Relaxed surfaces of Li2BaTiS4 (I-42m)

Miller indices refer to the conventional cell with roughly a = 6.7 Å, c = 8.1 Å. A slab's termination, or an adsorbate's site, needn't be the most stable one. Unless it was free, the lattice is the bulk crystal's, which may come from another functional.

A (100) slab (4 Ba, 8 Li, 16 S and 4 Ti atoms), relaxed in r2SCAN+rVV10:
32
Lattice="6.6753 0 0 0 8.1578 0 0 0 28.4123" pbc="T T F"
S 5.545 2.58 7.81
S 1.131 5.577 7.81
Ti 0 4.079 9.009
Ba 0 0 9.129
Li 3.843 2.612 9.468
Li 2.832 5.545 9.468
S 1.509 2.899 10.329
S 5.167 5.259 10.329
S 4.764 1.269 11.297
S 1.911 6.889 11.297
Li 0.152 2.072 12.417
Li 6.524 6.086 12.417
Ti 3.338 0 12.529
Ba 3.338 4.079 12.662
S 2.115 1.367 13.848
S 4.56 6.791 13.848
S 5.452 2.712 14.565
S 1.223 5.446 14.565
Ba 0 0 15.751
Ti 0 4.079 15.883
Li 3.489 2.007 15.995
Li 3.186 6.151 15.995
S 1.426 2.81 17.115
S 5.249 5.348 17.115
S 4.846 1.18 18.083
S 1.829 6.977 18.083
Li 0.505 1.466 18.944
Li 6.17 6.691 18.944
Ba 3.338 4.079 19.283
Ti 3.338 0 19.403
S 2.207 1.498 20.602
S 4.468 6.659 20.602

A (110) slab (3 Ba, 6 Li, 12 S and 3 Ti atoms), relaxed in r2SCAN+rVV10:
24
Lattice="6.2383 0 0 -0.9044 6.1724 0 0 0 29.9604" pbc="T T F"
S 1.088 0.996 8.525
Li 5.334 2.11 8.677
S 4.171 0.54 10.216
S 5.636 3.926 10.217
Ti 0.135 0.031 10.279
Ba 2.453 3.291 10.32
S 1.021 1.028 12.135
Li 3.311 0.242 12.604
Li 5.667 3.012 12.616
S 3.502 4.232 13.138
Ba 0.151 0.006 14.98
S 3.369 1.046 14.98
Ti 2.673 3.2 14.98
S 0.409 3.267 14.98
S 3.502 4.232 16.823
Li 5.667 3.012 17.344
Li 3.311 0.242 17.356
S 1.021 1.028 17.825
Ba 2.453 3.291 19.64
Ti 0.135 0.031 19.681
S 4.171 0.54 19.744
S 5.636 3.926 19.743
Li 5.334 2.11 21.283
S 1.088 0.996 21.435

A (001) slab (3 Ba, 6 Li, 12 S and 3 Ti atoms), relaxed in r2SCAN+rVV10:
24
Lattice="6.6753 0 0 0 6.6753 0 0 0 28.0367" pbc="T T F"
Li 0 3.338 8.105
S 1.245 1.457 8.612
S 5.431 5.218 8.612
Ti 0 0 9.824
Ba 3.338 3.338 10.067
S 5.359 1.26 11.206
S 1.316 5.415 11.206
Li 3.338 0 11.922
Li 0 3.338 11.897
S 2.029 2.043 12.702
S 4.646 4.632 12.702
Ba 0 0 14.018
Ti 3.338 3.338 14.018
S 4.646 2.043 15.334
S 2.029 4.632 15.334
Li 3.338 0 16.115
Li 0 3.338 16.14
S 1.316 1.26 16.831
S 5.359 5.415 16.831
Ba 3.338 3.338 17.97
Ti 0 0 18.213
S 5.431 1.457 19.425
S 1.245 5.218 19.425
Li 0 3.338 19.932

A (112) slab (8 Ba, 16 Li, 32 S and 8 Ti atoms), relaxed in r2SCAN+rVV10 with the first 24 atoms held:
64
Lattice="9.4403 0 0 0 12.4767 0 0 0 28.2648" pbc="T T F"
Li 2.36 1.31 13.19
Li 7.08 1.31 13.19
Ba 0 4.429 13.19
Ti 4.72 4.429 13.19
Li 2.36 7.549 13.19
Li 7.08 7.549 13.19
Ba 0 10.668 13.19
Ti 4.72 10.668 13.19
S 4.72 2.173 13.39
S 4.72 8.411 13.39
S 0 1.383 14.072
S 0 7.621 14.072
S 2.882 5.295 14.192
S 6.558 5.295 14.192
S 2.882 11.534 14.192
S 6.558 11.534 14.192
Ti 0 0.858 16.276
Ba 4.72 0.858 16.276
Li 2.36 3.977 16.276
Li 7.08 3.977 16.276
Ti 0 7.096 16.276
Ba 4.72 7.096 16.276
Li 2.36 10.216 16.276
Li 7.08 10.216 16.276
S 0.37 2.341 8.078
S 9.07 8.579 8.078
Li 1.063 4.237 9.346
Li 8.377 10.475 9.346
Ti 0.143 1.618 10.107
Ti 9.298 7.856 10.107
Ba 4.506 1.724 10.308
S 8.889 5.647 10.34
Ba 4.935 7.962 10.308
S 0.552 11.885 10.34
Li 7.024 4.344 10.379
Li 2.416 10.582 10.379
S 4.783 4.895 10.94
S 4.657 11.134 10.94
S 7.502 2.15 10.988
S 1.938 8.389 10.988
S 1.786 2.762 11.245
S 7.654 9 11.245
S 9.439 4.829 16.454
S 0.001 11.067 16.454
S 4.722 4.047 17.02
S 4.718 10.286 17.02
S 1.804 1.663 17.37
S 7.637 1.662 17.372
S 1.803 7.901 17.372
S 7.636 7.901 17.37
Ba 0.001 3.503 19.236
Ba -0.001 9.742 19.236
Li 2.729 0.439 19.306
Li 6.711 0.439 19.307
Ti 4.721 3.731 19.289
Li 2.729 6.677 19.307
Li 6.712 6.677 19.306
Ti 4.719 9.97 19.289
S 4.72 1.508 19.526
S 4.72 7.747 19.526
S 2.735 4.51 20.096
S 6.706 4.511 20.098
S 2.734 10.749 20.098
S 6.705 10.749 20.096

A (100) slab (6 Ba, 12 Li, 24 S and 6 Ti atoms), relaxed in r2SCAN+rVV10 with the first 16 atoms held:
48
Lattice="6.6753 0 0 0 8.1578 0 0 0 35.0875" pbc="T T F"
S 5.376 2.754 14.575
S 1.3 5.403 14.575
Ba 0 0 15.875
Li 3.338 2.039 15.875
Ti 0 4.079 15.875
Li 3.338 6.118 15.875
S 1.3 2.754 17.175
S 5.376 5.403 17.175
S 4.637 1.325 17.913
S 2.038 6.833 17.913
Ti 3.338 0 19.213
Li 0 2.039 19.213
Ba 3.338 4.079 19.213
Li 0 6.118 19.213
S 2.038 1.325 20.512
S 4.637 6.833 20.512
S 5.543 2.576 7.8
S 1.132 5.582 7.8
Ti 0 4.079 8.993
Ba 0 0 9.137
Li 3.824 2.597 9.436
Li 2.851 5.561 9.436
S 1.498 2.89 10.316
S 5.178 5.268 10.316
S 4.737 1.28 11.286
S 1.938 6.877 11.286
Li 0.1 2.079 12.446
Li 6.575 6.079 12.446
Ti 3.338 0 12.533
Ba 3.338 4.079 12.617
S 2.055 1.344 13.83
S 4.621 6.814 13.83
S 5.392 2.735 21.257
S 1.283 5.423 21.257
Ba 0 0 22.471
Li 3.438 2 22.641
Ti 0 4.079 22.554
Li 3.237 6.157 22.641
S 1.4 2.798 23.802
S 5.275 5.359 23.802
S 4.835 1.189 24.771
S 1.84 6.969 24.771
Li 0.487 1.482 25.651
Li 6.189 6.676 25.651
Ba 3.338 4.079 25.95
Ti 3.338 0 26.094
S 2.206 1.503 27.288
S 4.47 6.655 27.288
